Relaxed structures from a DFT study of these cases:
- Cl in place of one Si atom in the top plane of the Si-terminated MnP-type RhSi(011) surface; axes b < a < c
- Cl in place of one Si atom 1.4 Å below the Si-terminated MnP-type RhSi(011) surface; axes b < a < c
- Cl in place of one Si atom 2.6 Å below the Si-terminated MnP-type RhSi(011) surface; axes b < a < c
- Cl in place of one Si atom 4.2 Å below the Si-terminated MnP-type RhSi(011) surface; axes b < a < c

They can include metastable forms, forms that only their symmetry keeps from distorting, and reference structures, such as a clean host or a free molecule. Many lattices were held, and may come from another functional. Learned potentials proposed many of the starting structures, and made any amorphous part.

A slab (1 Cl, 32 Rh and 31 Si atoms), relaxed in rev-vdW-DF2 with the first 20 atoms held:
64
Lattice="9.0261 0 0 -2.1576 8.7645 0 0 0 23.6" pbc="T T F"
Si 0.008 1.305 5.5
Si 6.682 4.062 5.5
Si 3.442 5.688 5.5
Si 1.09 8.444 5.5
Rh -0.078 3.615 6.226
Rh 4.418 3.594 6.226
Rh -1.174 7.976 6.226
Rh 3.356 7.998 6.226
Rh 2.271 1.739 6.491
Rh 6.801 1.761 6.491
Rh 1.209 6.143 6.491
Rh 5.705 6.121 6.491
Si 4.537 1.292 7.217
Si 2.185 4.05 7.217
Si -1.054 5.675 7.217
Si 5.619 8.432 7.217
Si 1.077 0.468 8.293
Si 7.751 3.225 8.293
Si 4.511 4.85 8.293
Si 2.159 7.607 8.293
Rh 5.497 2.737 9.049
Rh 1.019 2.767 9.059
Rh -0.086 7.112 9.068
Rh 4.456 7.15 9.057
Rh 3.346 0.874 9.28
Rh 7.899 0.922 9.277
Rh 2.302 5.305 9.283
Rh 6.789 5.26 9.289
Si 5.635 0.452 9.985
Si 3.26 3.181 9.996
Si 0.043 4.826 10.009
Si 6.705 7.582 10.005
Si -0.199 2.378 11.107
Si 5.577 4.025 11.093
Si 3.212 6.78 11.091
Si -0.013 8.39 11.112
Rh 2.074 1.949 11.838
Rh 6.548 1.917 11.791
Rh 5.484 6.343 11.81
Rh 0.968 6.281 11.872
Rh 4.396 0.068 11.991
Rh 8.946 0.104 12.041
Rh 7.834 4.434 12.022
Rh 3.338 4.493 12.005
Si 4.327 2.39 12.776
Si 1.094 3.96 12.819
Si -1.283 6.752 12.754
Si 4.499 8.41 12.788
Si 6.666 3.16 13.925
Si 4.299 5.831 13.897
Si 1.172 7.547 13.952
Si 0.914 1.539 14.051
Rh 3.218 1.051 14.449
Rh 1.984 5.389 14.518
Rh 6.625 5.508 14.506
Rh 7.63 0.982 14.552
Rh -0.186 3.555 14.726
Rh 4.488 3.542 14.789
Rh 3.389 7.924 14.833
Rh -1.102 7.975 14.756
Si -0.202 5.847 15.335
Si 5.648 7.492 15.315
Si 5.416 1.469 15.377
Cl 2.795 4.22 16.442

A slab (1 Cl, 32 Rh and 31 Si atoms), relaxed in rev-vdW-DF2 with the first 20 atoms held:
64
Lattice="9.0261 0 0 -2.1576 8.7645 0 0 0 23.6" pbc="T T F"
Si 0.008 1.305 5.5
Si 6.682 4.062 5.5
Si 3.442 5.688 5.5
Si 1.09 8.444 5.5
Rh -0.078 3.615 6.226
Rh 4.418 3.594 6.226
Rh -1.174 7.976 6.226
Rh 3.356 7.998 6.226
Rh 2.271 1.739 6.491
Rh 6.801 1.761 6.491
Rh 1.209 6.143 6.491
Rh 5.705 6.121 6.491
Si 4.537 1.292 7.217
Si 2.185 4.05 7.217
Si -1.054 5.675 7.217
Si 5.619 8.432 7.217
Si 1.077 0.468 8.293
Si 7.751 3.225 8.293
Si 4.511 4.85 8.293
Si 2.159 7.607 8.293
Rh -0.097 7.115 9.045
Rh 5.501 2.733 9.053
Rh 1.018 2.769 9.056
Rh 4.458 7.153 9.054
Rh 3.344 0.875 9.273
Rh 7.901 0.924 9.28
Rh 2.307 5.306 9.276
Rh 6.783 5.259 9.287
Si 5.637 0.451 9.985
Si 3.26 3.186 9.997
Si 0.047 4.831 10
Si 6.699 7.577 10.011
Si -0.202 2.391 11.112
Si 5.584 4.033 11.097
Si 3.223 6.775 11.095
Si -0.021 8.399 11.1
Rh 6.544 1.921 11.813
Rh 2.066 1.952 11.833
Rh 0.95 6.301 11.797
Rh 5.485 6.35 11.832
Rh 4.4 0.052 11.981
Rh 8.945 0.115 12.026
Rh 7.835 4.443 12.015
Rh 3.348 4.499 12.013
Si 4.315 2.364 12.722
Si 1.101 3.999 12.829
Si -1.259 6.761 12.766
Si 4.499 8.402 12.803
Si 6.735 3.184 13.942
Si 4.319 5.806 13.958
Si 1.184 7.479 13.965
Si 0.949 1.546 14.067
Rh 3.256 1.039 14.42
Rh 7.649 0.985 14.542
Rh 2.02 5.384 14.503
Rh 6.698 5.521 14.519
Rh 4.535 3.518 14.696
Rh -1.056 7.984 14.735
Rh -0.122 3.556 14.75
Rh 3.422 7.91 14.865
Si 5.706 7.491 15.329
Si 5.428 1.462 15.382
Si -0.123 5.841 15.602
Cl 0.002 6.072 17.678

A slab (1 Cl, 32 Rh and 31 Si atoms), relaxed in rev-vdW-DF2 with the first 20 atoms held:
64
Lattice="9.0261 0 0 -2.1576 8.7645 0 0 0 23.6" pbc="T T F"
Si 0.008 1.305 5.5
Si 6.682 4.062 5.5
Si 3.442 5.688 5.5
Si 1.09 8.444 5.5
Rh -0.078 3.615 6.226
Rh 4.418 3.594 6.226
Rh -1.174 7.976 6.226
Rh 3.356 7.998 6.226
Rh 2.271 1.739 6.491
Rh 6.801 1.761 6.491
Rh 1.209 6.143 6.491
Rh 5.705 6.121 6.491
Si 4.537 1.292 7.217
Si 2.185 4.05 7.217
Si -1.054 5.675 7.217
Si 5.619 8.432 7.217
Si 1.077 0.468 8.293
Si 7.751 3.225 8.293
Si 4.511 4.85 8.293
Si 2.159 7.607 8.293
Rh 5.498 2.736 9.048
Rh 1.004 2.781 9.024
Rh 4.443 7.154 9.048
Rh -0.087 7.114 9.067
Rh 3.351 0.871 9.242
Rh 7.888 0.927 9.269
Rh 2.309 5.304 9.286
Rh 6.787 5.254 9.289
Si 5.618 0.442 10.023
Si 3.273 3.179 9.993
Si 0.043 4.833 10.022
Si 6.694 7.569 9.992
Si -0.168 2.364 11.095
Si 5.625 3.98 11.118
Si 3.278 6.751 11.126
Si 0.041 8.368 11.118
Rh 2.161 1.947 11.715
Rh 6.584 1.886 11.828
Rh 5.547 6.293 11.847
Rh 8.965 0.07 11.949
Rh 1.009 6.276 11.873
Rh 3.413 4.448 12.027
Rh 4.436 0.042 12.097
Rh 7.904 4.402 12.082
Si 1.166 3.987 12.776
Si -1.236 6.762 12.844
Si 4.577 8.367 12.843
Si 4.336 2.335 12.859
Si 6.868 3.048 13.967
Si 4.478 5.724 13.956
Si 1.315 7.474 13.998
Cl 0.979 1.271 14.173
Rh 2.213 5.257 14.576
Rh 6.807 5.356 14.635
Rh 7.752 0.84 14.764
Rh 3.428 0.995 14.764
Rh 0.064 3.49 14.835
Rh 4.628 3.497 14.895
Rh 3.528 7.804 14.888
Rh -0.932 7.784 14.996
Si 5.592 1.382 15.427
Si 0.034 5.726 15.38
Si 5.757 7.294 15.432
Si 2.393 3.123 15.587

A slab (1 Cl, 32 Rh and 31 Si atoms), relaxed in rev-vdW-DF2 with the first 20 atoms held:
64
Lattice="9.0261 0 0 -2.1576 8.7645 0 0 0 23.6" pbc="T T F"
Si 0.008 1.305 5.5
Si 6.682 4.062 5.5
Si 3.442 5.688 5.5
Si 1.09 8.444 5.5
Rh -0.078 3.615 6.226
Rh 4.418 3.594 6.226
Rh -1.174 7.976 6.226
Rh 3.356 7.998 6.226
Rh 2.271 1.739 6.491
Rh 6.801 1.761 6.491
Rh 1.209 6.143 6.491
Rh 5.705 6.121 6.491
Si 4.537 1.292 7.217
Si 2.185 4.05 7.217
Si -1.054 5.675 7.217
Si 5.619 8.432 7.217
Si 1.077 0.468 8.293
Si 7.751 3.225 8.293
Si 4.511 4.85 8.293
Si 2.159 7.607 8.293
Rh 4.458 7.154 9.04
Rh 5.498 2.736 9.052
Rh 1.018 2.776 9.053
Rh -0.095 7.12 9.058
Rh 3.347 0.875 9.266
Rh 7.902 0.932 9.271
Rh 2.312 5.309 9.27
Rh 6.785 5.256 9.286
Si 5.643 0.453 9.983
Si 3.254 3.18 10.017
Si 0.047 4.828 9.983
Si 6.691 7.571 9.993
Si -0.181 2.389 11.143
Si 5.587 4.026 11.099
Si 3.235 6.778 11.091
Si -0.015 8.434 11.119
Rh 6.557 1.926 11.806
Rh 2.106 1.988 11.828
Rh 0.955 6.313 11.778
Rh 5.493 6.342 11.815
Rh 8.942 0.126 11.942
Rh 4.404 0.065 11.983
Rh 3.375 4.502 12.015
Rh 7.845 4.456 12.01
Si 1.109 4.022 12.741
Si 4.329 2.378 12.757
Si -1.282 6.812 12.753
Si 4.536 8.397 12.783
Si 6.763 3.152 13.932
Si 1.243 7.486 13.904
Si 4.395 5.845 13.995
Rh 7.674 0.949 14.508
Rh 3.344 1.026 14.478
Rh 2.109 5.323 14.533
Rh 6.709 5.49 14.481
Rh -0.058 3.568 14.703
Rh 4.515 3.546 14.786
Rh 3.446 7.885 14.796
Rh -1.004 7.978 14.75
Si 2.149 2.921 14.996
Si 5.51 1.439 15.333
Si -0.114 5.842 15.316
Si 5.749 7.49 15.548
Cl 5.677 7.308 17.631

A slab (1 Cl, 32 Rh and 31 Si atoms), relaxed in rev-vdW-DF2 with the first 20 atoms held:
64
Lattice="9.0261 0 0 -2.1576 8.7645 0 0 0 23.6" pbc="T T F"
Si 0.008 1.305 5.5
Si 6.682 4.062 5.5
Si 3.442 5.688 5.5
Si 1.09 8.444 5.5
Rh -0.078 3.615 6.226
Rh 4.418 3.594 6.226
Rh -1.174 7.976 6.226
Rh 3.356 7.998 6.226
Rh 2.271 1.739 6.491
Rh 6.801 1.761 6.491
Rh 1.209 6.143 6.491
Rh 5.705 6.121 6.491
Si 4.537 1.292 7.217
Si 2.185 4.05 7.217
Si -1.054 5.675 7.217
Si 5.619 8.432 7.217
Si 1.077 0.468 8.293
Si 7.751 3.225 8.293
Si 4.511 4.85 8.293
Si 2.159 7.607 8.293
Rh 1.005 2.773 9.047
Rh 5.502 2.729 9.089
Rh -0.086 7.109 9.062
Rh 4.451 7.147 9.065
Rh 3.352 0.873 9.284
Rh 7.894 0.918 9.278
Rh 2.295 5.301 9.281
Rh 6.78 5.271 9.262
Si 5.638 0.434 10.009
Si 3.26 3.2 9.972
Si 0.022 4.823 10.034
Si 6.708 7.57 10.02
Si -0.184 2.348 11.113
Si 5.691 4.017 11.08
Si 3.273 6.722 11.116
Si 0.029 8.351 11.122
Rh 2.036 1.94 11.775
Rh 6.655 1.856 11.879
Rh 0.991 6.272 11.875
Rh 5.552 6.276 11.869
Rh 3.347 4.511 11.994
Rh 9.01 0.031 12.065
Rh 7.9 4.393 12.102
Rh 2.322 8.732 12.058
Cl 4.325 2.269 12.797
Si 4.613 8.304 12.847
Si 1.138 3.962 12.875
Si -1.215 6.714 12.876
Si 1.121 1.34 14.009
Si 4.51 5.591 14.037
Si 6.911 3.057 14.116
Si 1.316 7.421 14.054
Rh 7.819 0.867 14.593
Rh 2.259 5.209 14.641
Rh 6.852 5.351 14.698
Rh 3.424 0.937 14.802
Rh 0.14 3.414 14.923
Rh 3.558 7.797 14.859
Rh -0.947 7.856 14.926
Rh 4.723 3.487 15.32
Si 0.049 5.739 15.407
Si 5.804 7.352 15.38
Si 5.651 1.343 15.515
Si 2.429 2.966 15.481

A slab (1 Cl, 32 Rh and 31 Si atoms), relaxed in rev-vdW-DF2 with the first 20 atoms held:
64
Lattice="9.0261 0 0 -2.1576 8.7645 0 0 0 23.6" pbc="T T F"
Si 0.008 1.305 5.5
Si 6.682 4.062 5.5
Si 3.442 5.688 5.5
Si 1.09 8.444 5.5
Rh -0.078 3.615 6.226
Rh 4.418 3.594 6.226
Rh -1.174 7.976 6.226
Rh 3.356 7.998 6.226
Rh 2.271 1.739 6.491
Rh 6.801 1.761 6.491
Rh 1.209 6.143 6.491
Rh 5.705 6.121 6.491
Si 4.537 1.292 7.217
Si 2.185 4.05 7.217
Si -1.054 5.675 7.217
Si 5.619 8.432 7.217
Si 1.077 0.468 8.293
Si 7.751 3.225 8.293
Si 4.511 4.85 8.293
Si 2.159 7.607 8.293
Rh 5.461 2.706 8.941
Rh 1.006 2.758 9.048
Rh -0.077 7.099 9.065
Rh 4.466 7.147 9.062
Rh 6.782 5.268 9.185
Rh 3.355 0.845 9.296
Rh 7.877 0.942 9.272
Rh 2.325 5.272 9.326
Si 3.212 3.137 10.012
Si 6.725 7.595 10.036
Si 5.651 0.458 10.06
Si 0.008 4.803 10.088
Si -0.076 2.25 11.138
Si 3.32 6.691 11.124
Si 0.099 8.277 11.147
Cl 5.777 3.96 11.173
Rh 2.191 1.834 11.887
Rh 1.076 6.206 11.906
Rh 5.583 6.283 11.942
Rh 6.744 1.711 11.989
Rh 3.438 4.373 12.104
Rh -2.081 8.716 12.146
Rh 2.369 8.708 12.109
Rh -0.937 4.265 12.252
Si 4.377 2.174 12.934
Si 1.276 3.891 12.917
Si -1.118 6.644 12.906
Si 4.649 8.284 12.906
Si 1.131 1.262 14.069
Si 6.987 2.972 14.129
Si 4.534 5.679 14.083
Si 1.371 7.357 14.068
Rh 7.888 0.8 14.721
Rh 2.293 5.178 14.733
Rh 6.882 5.301 14.685
Rh 3.455 0.89 14.759
Rh 0.184 3.37 14.948
Rh 4.696 3.417 14.851
Rh 3.593 7.759 14.939
Rh -0.891 7.782 14.962
Si 5.681 1.313 15.447
Si 0.091 5.689 15.441
Si 2.437 2.914 15.474
Si 5.866 7.311 15.456
